Relaxed point defects in Al2Ge2O7 (P-31m)

Each is one defect in a periodic cell, named by the atoms that it adds and removes. Nearby atoms may have rearranged, and its site needn't be the most stable one. Unless it was free, the lattice is the bulk crystal's, which may come from another functional.

Al in place of one O atom (Al17Ge16O55, charge +3), loosely relaxed in r2SCAN:
88
Lattice="-4.8162 -8.3418 0 -9.6323 0 0 0 0 -13.4445" pbc="T T T"
Al -12.113 -6.876 -13.411
Al -4.905 -2.775 -13.421
Al -7.313 -6.901 -13.345
Al -9.728 -5.477 -13.325
Al -9.756 -2.684 -13.308
Al -2.509 -1.343 -13.302
O -5.757 -6.811 -12.352
O -3.342 -5.594 -12.412
O -5.624 -4.142 -12.387
O -10.585 -6.845 -12.301
O -10.458 -4.093 -12.293
O -3.377 -2.687 -12.307
O -8.067 -8.288 -12.19
O -8.152 -5.577 -12.196
O -8.103 -2.589 -12.205
O -5.9 -1.434 -12.246
O -0.939 -1.342 -12.246
O -8.043 -0.091 -12.02
Ge -9.764 -8.301 -11.731
Ge -2.525 -4.153 -11.746
Ge -7.258 -4.14 -11.746
Ge -5.032 -8.192 -11.493
Al -7.348 -1.422 -10.71
O -2.6 -4.458 -10.061
O -7.074 -3.425 -10.089
O -5.524 -0.343 -10.061
O -8.45 -1.134 -9.325
Ge -4.784 -8.123 -8.964
Ge -12.003 -4.229 -8.375
Ge -7.153 -4.023 -8.368
Ge -4.888 -0.095 -8.373
O -8.79 -6.96 -7.954
O -6.35 -5.562 -7.965
O -1.531 -0.015 -8.034
O -13.575 -6.927 -7.895
O -11.158 -5.673 -7.76
O -8.841 -4.127 -7.815
O -11.088 -2.791 -7.837
O -3.932 -1.489 -7.833
O -4.032 -4.171 -7.732
O -6.326 -2.649 -7.624
O -6.473 -0.098 -7.597
Al -7.148 -6.983 -6.954
Al -2.291 -1.399 -6.912
Al -9.589 -5.647 -6.781
Al -4.772 -5.588 -6.809
Al -12.023 -6.995 -6.732
Al -4.698 -2.807 -6.655
Al -9.647 -2.954 -6.611
Al -7.004 -1.407 -6.402
O -10.317 -1.423 -5.937
O -3.022 -0.014 -5.851
O -5.627 -6.913 -5.835
O -7.985 -5.665 -5.846
O -10.374 -6.958 -5.698
O -12.854 -5.675 -5.702
O -5.523 -4.222 -5.672
O -8.032 -2.755 -5.695
O -3.093 -2.743 -5.739
O -7.969 -0.043 -5.68
O -10.33 -4.288 -5.649
O -5.456 -1.482 -5.497
Ge -4.842 -8.326 -5.11
Ge -7.198 -4.265 -5.078
Ge -12.02 -4.232 -5.055
Ge -9.427 -8.31 -5.034
O -7.481 -4.248 -3.365
O -0.224 -0.069 -3.379
O -9.313 -8.197 -3.3
O -2.393 -4.131 -3.335
Ge -4.984 -8.319 -1.636
Ge -9.665 -8.245 -1.607
Ge -7.33 -4.16 -1.642
Ge -2.465 -4.109 -1.614
O -11.366 -8.279 -0.979
O -4.071 -6.939 -0.958
O -11.262 -5.551 -0.967
O -6.495 -5.582 -0.978
O -4.155 -4.129 -1.03
O -6.488 -2.699 -1.018
O -6.623 -8.305 -0.936
O -8.891 -6.824 -0.868
O -1.678 -2.662 -0.919
O -8.926 -1.379 -0.939
O -8.92 -4.081 -0.836
O -4.129 -1.341 -0.84
Al -7.329 -1.349 -0.103
Al -4.893 -5.541 0.001

Al in place of one O atom (Al17Ge16O55, charge +5), loosely relaxed in r2SCAN:
88
Lattice="-4.8162 -8.3418 0 -9.6323 0 0 0 0 -13.4445" pbc="T T T"
Al -4.847 -2.853 -13.405
Al -9.67 -2.801 -13.3
Al -2.521 -1.437 -13.281
O -10.648 -6.883 -12.579
O -12.928 -5.793 -12.55
O -8.147 -5.639 -12.459
O -5.608 -4.227 -12.478
O -5.768 -6.864 -12.354
O -10.439 -4.236 -12.356
O -8.068 -2.724 -12.351
O -5.81 -1.399 -12.358
O -8.092 -8.337 -12.221
O -3.312 -2.866 -12.232
O -0.998 -1.496 -12.085
Ge -9.826 -8.245 -11.814
Ge -12.117 -4.397 -11.805
Ge -7.264 -4.228 -11.805
Ge -5.318 -8.29 -11.528
O -13.893 -8.102 -10.156
O -10.311 -7.813 -10.074
O -12.073 -5.06 -10.061
O -7.073 -4.482 -10.124
Al -11.844 -6.847 -9.183
Ge -9.579 -8.322 -8.438
Ge -12.024 -4.18 -8.431
Ge -7.164 -4.211 -8.433
Ge -9.549 -0.013 -8.401
O -6.432 -8.33 -7.989
O -13.384 -6.889 -7.959
O -11.142 -2.73 -8.028
O -3.93 -1.457 -8.037
O -11.319 -8.212 -7.884
O -11.188 -5.717 -7.853
O -4.049 -4.198 -7.852
O -6.357 -2.72 -7.868
O -8.72 -1.462 -7.875
O -8.747 -6.892 -7.847
O -6.292 -5.631 -7.773
O -8.85 -4.214 -7.844
Al -2.358 -1.392 -6.907
Al -7.147 -6.945 -6.794
Al -9.57 -2.821 -6.839
Al -4.8 -2.777 -6.845
Al -7.199 -1.429 -6.773
Al -9.533 -5.577 -6.734
Al -4.779 -5.52 -6.709
Al -11.982 -6.961 -6.439
O -10.394 -4.185 -5.852
O -3.2 -2.701 -5.911
O -10.436 -1.477 -5.883
O -5.574 -1.373 -5.898
O -5.524 -6.984 -5.817
O -8.024 -2.744 -5.779
O -3.07 -0.024 -5.844
O -10.363 -6.917 -5.66
O -12.832 -5.567 -5.671
O -7.98 -5.64 -5.746
O -5.509 -4.134 -5.713
O -7.956 -0.049 -5.691
Ge -7.19 -4.17 -5.109
Ge -2.377 -4.058 -5.109
Ge -9.645 -0.109 -5.067
Ge -4.685 -0.051 -5.097
O -7.421 -4.181 -3.409
O -2.368 -3.708 -3.425
O -9.777 -0.331 -3.35
O -4.653 -0.319 -3.394
Ge -7.277 -4.226 -1.707
Ge -2.415 -4.004 -1.727
Ge -4.822 -0.087 -1.696
Ge -0.145 -0.062 -1.643
O -11.192 -5.506 -1.247
O -4.067 -6.963 -1.091
O -8.876 -6.946 -1.074
O -6.444 -5.68 -1.09
O -4.06 -4.167 -1.06
O -6.385 -2.793 -1.104
O -6.557 -0.056 -1.123
O -8.918 -4.107 -1.008
O -1.595 -2.667 -0.878
O -4.044 -1.471 -0.879
O -1.749 -0.052 -0.877
O -8.888 -1.288 -0.678
Al -12.023 -6.828 -0.414
Al -7.189 -1.548 -0.15
Al -4.868 -5.573 -0.104
Al -9.672 -5.531 -0.089
Al -7.342 -6.952 -0.032

Al in place of one O atom (Al17Ge16O55, charge -1), relaxed in r2SCAN:
88
Lattice="-4.8162 -8.3418 0 -9.6323 0 0 0 0 -13.4445" pbc="T T T"
Al -7.089 -6.848 -13.361
Al -9.593 -2.669 -13.432
Al -2.341 -1.295 -13.424
Al -7.214 -1.216 -13.366
O -12.668 -8.096 -12.418
O -10.378 -6.773 -12.426
O -5.507 -6.667 -12.411
O -7.989 -5.514 -12.411
O -3.169 -5.477 -12.434
O -10.314 -4.108 -12.447
O -5.504 -4.024 -12.415
O -3.229 -2.638 -12.437
O -0.826 -1.424 -12.355
O -5.612 -1.326 -12.407
O -7.883 -8.24 -12.333
O -8.024 -2.599 -12.343
Ge -9.586 -8.228 -11.803
Ge -7.163 -4.067 -11.802
Ge -2.266 -3.918 -11.552
Ge -4.062 -7.027 -11.244
Al -10.643 -1.769 -10.668
O -9.654 -8.314 -10.079
O -12.392 -4.798 -10.065
O -7.252 -4.141 -10.078
Ge -9.726 -0.207 -8.625
Ge -12.124 -4.355 -8.392
Ge -7.27 -4.279 -8.362
Ge -4.863 -0.107 -8.361
O -13.705 -7.095 -7.768
O -6.453 -5.746 -7.781
O -8.947 -4.31 -7.77
O -11.273 -2.886 -7.807
O -4.041 -1.578 -7.786
O -6.535 -0.14 -7.764
O -8.846 -7.01 -7.735
O -11.256 -5.763 -7.733
O -4.147 -4.307 -7.736
O -6.431 -2.843 -7.735
O -8.85 -1.577 -7.736
O -1.724 -0.131 -7.743
Al -4.872 -5.726 -6.751
Al -12.123 -7.1 -6.744
Al -7.263 -7.093 -6.726
Al -9.688 -5.691 -6.705
Al -9.679 -2.899 -6.738
Al -4.868 -2.913 -6.711
Al -7.295 -1.514 -6.719
Al -2.454 -1.509 -6.745
O -10.533 -7.025 -5.686
O -5.712 -7.016 -5.67
O -12.931 -5.75 -5.681
O -8.105 -5.742 -5.663
O -10.419 -4.291 -5.698
O -5.6 -4.314 -5.69
O -8.115 -2.858 -5.693
O -3.289 -2.845 -5.713
O -10.526 -1.584 -5.677
O -5.699 -1.571 -5.662
O -8.005 -0.132 -5.658
O -3.201 -0.135 -5.698
Ge -12.091 -4.292 -5.089
Ge -7.264 -4.288 -5.07
Ge -9.687 -0.127 -5.07
Ge -4.863 -0.114 -5.071
O -9.544 -8.34 -3.361
O -2.426 -4.181 -3.372
O -7.229 -4.109 -3.361
O -0.063 -0.098 -3.336
Ge -9.56 -8.232 -1.642
Ge -4.764 -8.236 -1.608
Ge -2.354 -4.062 -1.648
Ge -7.173 -4.049 -1.641
O -11.239 -8.23 -1.069
O -3.908 -6.751 -1.139
O -11.119 -5.509 -1.081
O -6.335 -5.501 -1.06
O -4.04 -4.034 -1.077
O -1.515 -2.607 -1.083
O -6.419 -8.231 -0.969
O -8.703 -6.801 -1.027
O -8.835 -4.049 -1.025
O -6.365 -2.591 -1.024
O -8.746 -1.326 -0.973
O -3.916 -1.325 -1.009
Al -11.954 -6.819 -0.079
Al -4.756 -5.413 -0.075
Al -9.552 -5.459 -0.015
Al -4.779 -2.654 -0.007

Al in place of one O atom (Al17Ge16O55, charge -3), loosely relaxed in r2SCAN:
88
Lattice="-4.8162 -8.3418 0 -9.6323 0 0 0 0 -13.4445" pbc="T T T"
Al -12.157 -6.778 -13.431
Al -9.684 -5.369 -13.398
Al -4.981 -2.632 -13.399
Al -7.404 -1.164 -13.43
O -5.758 -6.74 -12.645
O -0.992 -1.256 -12.634
O -8.082 -8.175 -12.508
O -12.917 -8.105 -12.497
O -8.121 -5.476 -12.47
O -3.353 -5.417 -12.461
O -5.665 -4.042 -12.452
O -8.365 -2.386 -12.524
O -10.453 -3.94 -12.351
O -3.364 -2.562 -12.416
O -5.787 -1.267 -12.371
O -10.549 -6.709 -12.349
Ge -9.71 -8.18 -11.8
Ge -2.531 -4 -11.782
Ge -5.009 -8.108 -11.589
Ge -7.212 -4.206 -11.375
Al -9.211 -2.584 -10.918
O -9.47 -8.278 -10.08
O -2.683 -4.232 -10.065
O -6.566 -5.159 -9.918
Ge -9.544 -0.057 -8.603
Ge -7.038 -4.407 -8.405
Ge -11.985 -4.254 -8.36
Ge -4.698 -0.069 -8.352
O -11.107 -5.695 -7.782
O -8.74 -4.314 -7.788
O -6.274 -2.878 -7.798
O -6.381 -0.092 -7.775
O -8.68 -6.994 -7.676
O -11.128 -2.827 -7.736
O -3.887 -1.534 -7.744
O -13.525 -6.963 -7.572
O -3.981 -4.27 -7.639
O -8.706 -1.518 -7.647
O -1.582 -0.081 -7.579
O -6.299 -5.696 -7.447
Al -9.502 -2.86 -6.766
Al -7.153 -1.504 -6.762
Al -11.969 -7.044 -6.707
Al -9.52 -5.644 -6.716
Al -4.733 -2.881 -6.693
Al -2.293 -1.461 -6.681
Al -7.106 -7.074 -6.582
Al -4.701 -5.682 -6.578
O -10.392 -6.967 -5.706
O -10.256 -4.251 -5.714
O -7.945 -2.849 -5.733
O -5.575 -1.543 -5.713
O -12.738 -5.693 -5.579
O -3.151 -2.781 -5.644
O -10.371 -1.59 -5.603
O -7.804 -0.113 -5.617
O -3.093 -0.11 -5.551
O -5.563 -6.975 -5.522
O -8.009 -5.727 -5.535
O -5.425 -4.23 -5.531
Ge -11.914 -4.22 -5.069
Ge -9.506 -0.118 -5.093
Ge -4.793 -0.084 -5.062
Ge -7.14 -4.251 -5.029
O -14.357 -8.326 -3.382
O -5.057 -0.054 -3.36
O -11.826 -4.228 -3.349
O -7.325 -3.881 -3.348
Ge -4.922 -8.12 -1.684
Ge -2.522 -4.067 -1.663
Ge -9.747 -8.191 -1.648
Ge -7.344 -3.96 -1.618
O -6.651 -8.162 -1.226
O -4.047 -6.656 -1.165
O -6.501 -5.437 -1.166
O -8.881 -1.241 -1.188
O -8.923 -6.714 -1.108
O -9.044 -3.989 -1.084
O -4.205 -3.989 -1.114
O -1.735 -2.574 -1.145
O -11.392 -8.143 -1.025
O -6.523 -2.512 -1.008
O -4.124 -1.31 -1.035
O -11.279 -5.437 -0.949
Al -9.769 -2.511 -0.211
Al -7.319 -6.767 -0.086
Al -4.949 -5.39 -0.057
Al -2.531 -1.219 -0.082

Al in place of one O atom (Al17Ge16O55, charge +2, atomic moments summing to 0.7 μB), loosely relaxed in r2SCAN:
88
Lattice="-4.8162 -8.3418 0 -9.6323 0 0 0 0 -13.4445" pbc="T T T"
Al -12.121 -6.921 -13.404
Al -7.336 -6.937 -13.416
Al -4.924 -5.572 -13.419
Al -9.724 -5.524 -13.392
Al -4.939 -2.831 -13.389
Al -9.731 -2.746 -13.276
Al -2.522 -1.392 -13.321
O -5.782 -6.873 -12.375
O -8.18 -5.645 -12.422
O -3.351 -5.647 -12.369
O -5.677 -4.201 -12.407
O -10.594 -6.885 -12.332
O -10.466 -4.159 -12.318
O -3.387 -2.729 -12.329
O -8.071 -8.339 -12.236
O -8.099 -2.694 -12.175
O -5.895 -1.461 -12.232
O -0.957 -1.391 -12.241
O -8.071 -0.148 -11.981
Ge -9.758 -8.324 -11.751
Ge -2.526 -4.184 -11.768
Ge -5.062 -8.236 -11.488
Ge -7.261 -4.342 -11.525
Al -7.407 -1.491 -10.699
O -2.58 -4.24 -10.059
O -5.461 -0.276 -10.059
O -6.845 -3.116 -9.995
O -8.489 -1.112 -9.291
Ge -4.802 -8.091 -8.98
Ge -11.996 -4.172 -8.37
Ge -7.122 -3.933 -8.407
Ge -4.864 -0.06 -8.382
O -6.349 -8.314 -8.015
O -8.776 -6.919 -7.953
O -6.347 -5.491 -7.954
O -13.583 -6.88 -7.917
O -11.148 -5.631 -7.794
O -8.812 -4.062 -7.815
O -11.081 -2.745 -7.805
O -3.919 -1.45 -7.811
O -4.021 -4.123 -7.722
O -6.457 -0.065 -7.614
O -6.316 -2.628 -7.522
Al -7.144 -6.929 -6.957
Al -2.286 -1.357 -6.892
Al -12.023 -6.961 -6.775
Al -9.577 -5.602 -6.802
Al -4.773 -5.544 -6.818
Al -9.633 -2.91 -6.6
Al -4.695 -2.77 -6.622
Al -6.996 -1.37 -6.39
O -10.321 -1.385 -5.906
O -7.832 -8.307 -5.833
O -5.622 -6.875 -5.834
O -7.984 -5.623 -5.844
O -10.371 -6.912 -5.727
O -12.842 -5.648 -5.728
O -10.33 -4.257 -5.66
O -8.04 -2.71 -5.656
O -3.089 -2.708 -5.71
O -7.975 -0.001 -5.718
O -5.496 -4.201 -5.646
O -5.45 -1.439 -5.492
Ge -4.832 -8.283 -5.103
Ge -12.018 -4.212 -5.054
Ge -7.183 -4.226 -5.073
Ge -9.436 -8.263 -5.045
O -7.406 -4.227 -3.362
O -0.118 -0.032 -3.367
O -9.447 -8.239 -3.316
O -12.035 -4.167 -3.333
Ge -9.717 -8.325 -1.612
Ge -7.332 -4.2 -1.623
Ge -2.478 -4.141 -1.606
Ge -0.151 -0.013 -1.616
O -6.474 -5.65 -1.055
O -8.919 -6.893 -0.959
O -11.292 -5.599 -0.98
O -4.158 -4.177 -1.012
O -6.497 -2.735 -1.014
O -6.587 -0.003 -0.956
O -1.809 -0.021 -0.97
O -4.074 -6.976 -0.923
O -8.97 -4.105 -0.93
O -1.673 -2.704 -0.918
O -8.932 -1.417 -0.907
O -4.146 -1.411 -0.865
Al -7.339 -1.432 -0.046

Al in place of one O atom (Al17Ge16O55, charge +4, atomic moments summing to 0.7 μB), loosely relaxed in r2SCAN:
88
Lattice="-4.8162 -8.3418 0 -9.6323 0 0 0 0 -13.4445" pbc="T T T"
Al -7.266 -6.968 -13.395
Al -4.8 -2.84 -13.402
Al -9.649 -2.77 -13.282
Al -2.437 -1.404 -13.212
O -10.614 -6.877 -12.575
O -12.881 -5.773 -12.565
O -5.564 -4.209 -12.459
O -5.672 -6.884 -12.357
O -8.104 -5.631 -12.433
O -8.025 -2.707 -12.369
O -5.772 -1.407 -12.375
O -10.399 -4.232 -12.338
O -8.076 -8.33 -12.21
O -3.263 -2.843 -12.208
O -0.854 -1.423 -12.129
Ge -14.325 -8.277 -11.825
Ge -9.805 -8.252 -11.815
Ge -12.081 -4.382 -11.799
Ge -7.224 -4.208 -11.811
O -13.634 -7.935 -10.059
O -10.36 -7.861 -10.09
O -12.134 -5.063 -10.072
O -7.084 -4.415 -10.118
Al -12.065 -6.958 -9.262
Ge -9.655 -8.321 -8.452
Ge -14.401 -8.338 -8.428
Ge -7.211 -4.21 -8.426
Ge -2.439 -4.222 -8.435
O -6.466 -8.335 -7.994
O -11.205 -2.756 -8.026
O -3.994 -1.451 -8.023
O -11.397 -8.24 -7.887
O -8.8 -6.905 -7.851
O -11.262 -5.769 -7.879
O -8.905 -4.222 -7.856
O -6.406 -2.722 -7.852
O -8.785 -1.463 -7.873
O -13.476 -6.877 -7.835
O -6.348 -5.632 -7.768
O -4.094 -4.204 -7.838
Al -9.628 -2.828 -6.852
Al -2.409 -1.402 -6.924
Al -7.199 -6.952 -6.799
Al -9.598 -5.593 -6.758
Al -4.845 -2.782 -6.835
Al -7.254 -1.429 -6.771
Al -4.823 -5.538 -6.701
Al -12.044 -6.965 -6.456
O -10.448 -4.2 -5.87
O -3.247 -2.703 -5.895
O -0.858 -1.487 -5.885
O -5.627 -1.384 -5.875
O -3.119 -0.032 -5.854
O -5.601 -6.979 -5.787
O -8.081 -2.757 -5.784
O -10.417 -6.931 -5.671
O -8.044 -5.643 -5.749
O -5.559 -4.144 -5.713
O -8.002 -0.058 -5.676
O -3.244 -5.57 -5.643
Ge -7.24 -4.18 -5.107
Ge -2.419 -4.063 -5.097
Ge -4.729 -0.054 -5.094
Ge -0.067 -0.111 -5.079
O -7.418 -4.168 -3.4
O -2.357 -3.716 -3.412
O -4.649 -0.287 -3.387
O -0.201 -0.317 -3.366
Ge -7.25 -4.228 -1.693
Ge -2.386 -4 -1.705
Ge -4.758 -0.079 -1.672
Ge -0.12 -0.064 -1.657
O -11.153 -5.505 -1.244
O -4.025 -6.965 -1.121
O -6.413 -5.674 -1.075
O -6.341 -2.795 -1.11
O -6.505 -0.049 -1.125
O -8.817 -6.94 -1.047
O -4.03 -4.17 -1.043
O -8.886 -4.11 -0.988
O -1.57 -2.667 -0.859
O -3.98 -1.466 -0.869
O -1.715 -0.045 -0.884
O -8.835 -1.348 -0.81
Al -11.989 -6.832 -0.41
Al -7.159 -1.536 -0.173
Al -4.85 -5.59 -0.074
Al -9.627 -5.532 -0.073

Al in place of one O atom (Al17Ge16O55, charge -2, atomic moments summing to 0.6 μB), loosely relaxed in r2SCAN:
88
Lattice="-4.8162 -8.3418 0 -9.6323 0 0 0 0 -13.4445" pbc="T T T"
Al -9.65 -5.309 -13.415
Al -4.959 -2.551 -13.382
Al -2.464 -1.162 -13.37
O -5.726 -6.622 -12.569
O -8.303 -2.353 -12.638
O -12.866 -8.04 -12.548
O -8.117 -5.376 -12.462
O -8.033 -8.105 -12.384
O -10.524 -6.644 -12.364
O -3.347 -5.39 -12.408
O -5.692 -3.933 -12.426
O -3.334 -2.519 -12.354
O -0.883 -1.314 -12.41
O -5.781 -1.186 -12.408
O -10.406 -3.855 -12.334
Ge -9.71 -8.12 -11.781
Ge -2.508 -3.978 -11.778
Ge -4.786 -7.763 -11.482
Ge -7.286 -4.062 -11.384
Al -9.433 -2.438 -11.24
O -9.625 -8.311 -10.062
O -11.946 -4.085 -10.063
O -6.641 -5.048 -9.973
Ge -9.599 -0.282 -8.6
Ge -7.098 -4.44 -8.399
Ge -11.977 -4.317 -8.341
Ge -4.747 -0.144 -8.341
O -11.133 -5.779 -7.784
O -8.791 -4.371 -7.769
O -6.323 -2.932 -7.778
O -3.923 -1.613 -7.762
O -13.555 -7.102 -7.679
O -8.719 -7.065 -7.69
O -4.015 -4.347 -7.745
O -11.134 -2.898 -7.686
O -6.419 -0.183 -7.736
O -6.339 -5.794 -7.556
O -8.734 -1.617 -7.599
O -1.612 -0.186 -7.621
Al -12.012 -7.135 -6.73
Al -4.737 -5.78 -6.696
Al -9.552 -5.725 -6.704
Al -4.765 -2.958 -6.724
Al -9.535 -2.943 -6.691
Al -7.181 -1.579 -6.704
Al -2.329 -1.539 -6.672
Al -7.136 -7.15 -6.639
O -10.428 -7.047 -5.692
O -12.788 -5.771 -5.652
O -10.296 -4.344 -5.669
O -7.975 -2.927 -5.679
O -3.195 -2.874 -5.672
O -5.594 -1.621 -5.681
O -5.586 -7.042 -5.625
O -8.017 -5.801 -5.564
O -5.445 -4.332 -5.627
O -10.408 -1.65 -5.559
O -7.859 -0.172 -5.575
O -3.113 -0.181 -5.598
Ge -11.974 -4.312 -5.075
Ge -9.567 -0.155 -5.069
Ge -4.799 -0.153 -5.061
Ge -7.129 -4.342 -5.048
O -5.012 -8.18 -3.386
O -7.14 -3.971 -3.361
O -11.961 -4.28 -3.346
O -4.878 -0.115 -3.34
Ge -4.922 -8.01 -1.679
Ge -2.517 -3.976 -1.663
Ge -9.674 -8.157 -1.642
Ge -7.282 -3.928 -1.643
O -9.008 -3.946 -1.158
O -8.859 -1.14 -1.246
O -11.351 -8.063 -1.087
O -8.877 -6.673 -1.073
O -4.03 -6.565 -1.148
O -6.473 -5.398 -1.115
O -4.176 -3.906 -1.052
O -1.707 -2.491 -1.12
O -6.478 -2.449 -1.067
O -6.581 -8.131 -1.034
O -11.261 -5.324 -0.915
O -4.053 -1.234 -0.942
Al -9.703 -2.451 -0.343
Al -7.351 -1.091 -0.063
Al -12.11 -6.706 -0.026
Al -7.296 -6.704 -0.004
Al -4.947 -5.289 -0.029

Ge in place of one O atom (Al16Ge17O55, charge +2), loosely relaxed in r2SCAN:
88
Lattice="-4.8162 -8.3418 0 -9.6323 0 0 0 0 -13.4445" pbc="T T T"
Al -7.204 -6.964 -13.409
Al -12.034 -6.948 -13.38
Al -4.803 -5.57 -13.371
Al -4.809 -2.756 -13.4
Al -7.224 -1.36 -13.393
Al -2.39 -1.364 -13.373
O -7.95 -8.33 -12.368
O -10.454 -6.861 -12.386
O -8.052 -5.629 -12.384
O -5.655 -1.441 -12.366
O -12.788 -8.327 -12.295
O -5.64 -6.887 -12.294
O -12.875 -5.626 -12.279
O -5.51 -4.164 -12.281
O -10.295 -4.122 -12.294
O -8.069 -2.71 -12.347
O -3.237 -2.705 -12.314
O -10.431 -1.433 -12.255
Ge -9.631 -8.323 -11.79
Ge -12.026 -4.167 -11.801
Ge -7.206 -4.184 -11.836
Ge -4.803 -8.296 -11.543
O -9.636 -8.291 -10.084
O -11.6 -4.085 -10.06
O -7.67 -4.079 -10.105
Ge -9.625 -3.123 -10.054
Ge -4.84 -8.29 -8.63
Ge -9.644 -8.319 -8.378
Ge -7.24 -4.166 -8.366
Ge -2.44 -4.184 -8.334
O -6.485 -8.324 -7.871
O -4.001 -6.884 -7.872
O -6.396 -5.626 -7.889
O -4.134 -4.161 -7.884
O -8.98 -4.114 -7.887
O -6.403 -2.701 -7.854
O -8.845 -1.431 -7.917
O -11.324 -8.327 -7.799
O -8.821 -6.857 -7.784
O -11.223 -5.625 -7.778
O -1.573 -2.709 -7.822
O -3.987 -1.436 -7.799
Al -12.07 -6.962 -6.756
Al -7.24 -6.946 -6.788
Al -4.838 -5.568 -6.793
Al -4.831 -2.752 -6.766
Al -7.252 -1.361 -6.794
Al -2.417 -1.356 -6.774
Al -9.67 -5.562 -6.719
Al -9.667 -2.736 -6.715
O -12.829 -8.34 -5.754
O -5.679 -6.873 -5.754
O -3.27 -5.594 -5.754
O -8.057 -5.549 -5.787
O -5.58 -4.157 -5.783
O -8.068 -2.718 -5.778
O -3.244 -2.738 -5.766
O -7.98 -8.321 -5.736
O -10.492 -6.895 -5.692
O -10.396 -4.153 -5.713
O -5.675 -1.435 -5.736
O -0.857 -1.411 -5.726
Ge -4.847 -8.305 -5.091
Ge -2.434 -4.166 -5.076
Ge -7.221 -4.139 -5.094
Ge -4.832 -0.003 -5.083
O -4.824 -8.276 -3.36
O -7.188 -4.152 -3.372
O -2.445 -4.134 -3.35
O -4.823 -0.049 -3.361
Ge -4.796 -8.308 -1.629
Ge -7.207 -4.169 -1.645
Ge -2.42 -4.142 -1.627
Ge -4.809 -0.005 -1.638
O -11.294 -8.325 -0.986
O -6.447 -8.341 -0.969
O -13.597 -6.877 -0.968
O -8.781 -6.897 -1.03
O -6.372 -5.597 -0.965
O -8.877 -4.156 -1.012
O -6.396 -2.741 -0.958
O -8.785 -1.414 -0.997
O -3.967 -1.439 -0.986
O -11.218 -5.557 -0.943
O -4.062 -4.161 -0.941
O -1.573 -2.718 -0.948
Al -9.607 -5.564 -0.004
Al -9.609 -2.741 -0.005

Ge in place of one O atom (Al16Ge17O55, charge +4), loosely relaxed in r2SCAN:
88
Lattice="-4.8162 -8.3418 0 -9.6323 0 0 0 0 -13.4445" pbc="T T T"
Al -4.746 -2.84 -13.43
Al -9.563 -2.774 -13.337
O -10.442 -6.91 -12.517
O -5.711 -6.868 -12.511
O -12.784 -5.718 -12.503
O -8.004 -5.644 -12.541
O -5.503 -4.219 -12.456
O -10.327 -4.203 -12.403
O -3.213 -2.772 -12.372
O -7.954 -2.722 -12.35
O -5.631 -1.418 -12.364
O -0.929 -1.495 -12.315
O -2.987 -0.009 -12.209
Ge -9.605 -8.303 -11.791
Ge -12.011 -4.244 -11.835
Ge -7.168 -4.24 -11.807
Ge -5.942 -8.291 -11.54
O -5.012 -8.137 -10.108
O -9.791 -8.022 -10.085
O -12.095 -4.578 -10.107
O -7.171 -4.57 -10.121
Ge -12.044 -6.894 -9.454
Ge -7.239 -4.252 -8.424
Ge -2.466 -4.107 -8.408
Ge -4.751 -0.02 -8.376
Ge -0.135 -0.038 -8.363
O -11.328 -8.27 -7.893
O -13.58 -6.941 -7.868
O -11.32 -5.713 -7.912
O -6.423 -2.754 -7.889
O -1.579 -2.693 -7.903
O -8.832 -1.456 -7.891
O -3.97 -1.502 -7.895
O -8.927 -4.236 -7.834
O -4.121 -4.214 -7.817
O -1.776 -0.004 -7.773
O -8.808 -6.911 -7.731
O -6.402 -5.662 -7.71
Al -9.645 -2.819 -6.825
Al -4.868 -2.805 -6.813
Al -7.271 -1.43 -6.836
Al -7.243 -6.961 -6.654
Al -9.614 -5.591 -6.72
Al -4.855 -5.564 -6.701
Al -2.443 -1.407 -6.739
Al -12.07 -6.984 -6.566
O -5.679 -1.419 -5.874
O -10.458 -4.21 -5.844
O -8.091 -2.743 -5.821
O -3.286 -2.744 -5.813
O -10.485 -1.495 -5.774
O -7.999 -0.062 -5.75
O -5.617 -6.972 -5.693
O -10.483 -6.917 -5.681
O -8.08 -5.626 -5.651
O -3.271 -5.62 -5.692
O -5.576 -4.16 -5.709
O -3.178 -0.037 -5.671
Ge -7.253 -4.141 -5.114
Ge -2.447 -4.139 -5.117
Ge -9.646 -0.103 -5.054
Ge -4.851 -0.058 -5.084
O -7.386 -3.905 -3.418
O -2.418 -3.858 -3.429
O -5.009 -0.29 -3.38
O -9.488 -0.297 -3.343
Ge -7.178 -4.15 -1.742
Ge -11.96 -4.095 -1.738
Ge -4.811 -0.056 -1.697
Ge -9.596 -0.05 -1.645
O -11.079 -5.56 -1.211
O -6.296 -5.609 -1.215
O -8.778 -6.947 -1.111
O -6.27 -2.758 -1.084
O -1.65 -0.033 -1.054
O -13.559 -6.952 -1.04
O -3.966 -4.18 -1.046
O -8.807 -4.108 -1.021
O -11.101 -2.715 -1.026
O -6.486 -0.035 -1.004
O -3.959 -1.421 -0.937
O -8.748 -1.339 -0.757
Al -11.912 -6.821 -0.277
Al -7.178 -6.87 -0.239
Al -4.751 -5.58 -0.062
Al -9.555 -5.521 -0.077
Al -7.089 -1.541 -0.097
Al -2.371 -1.474 -0.068
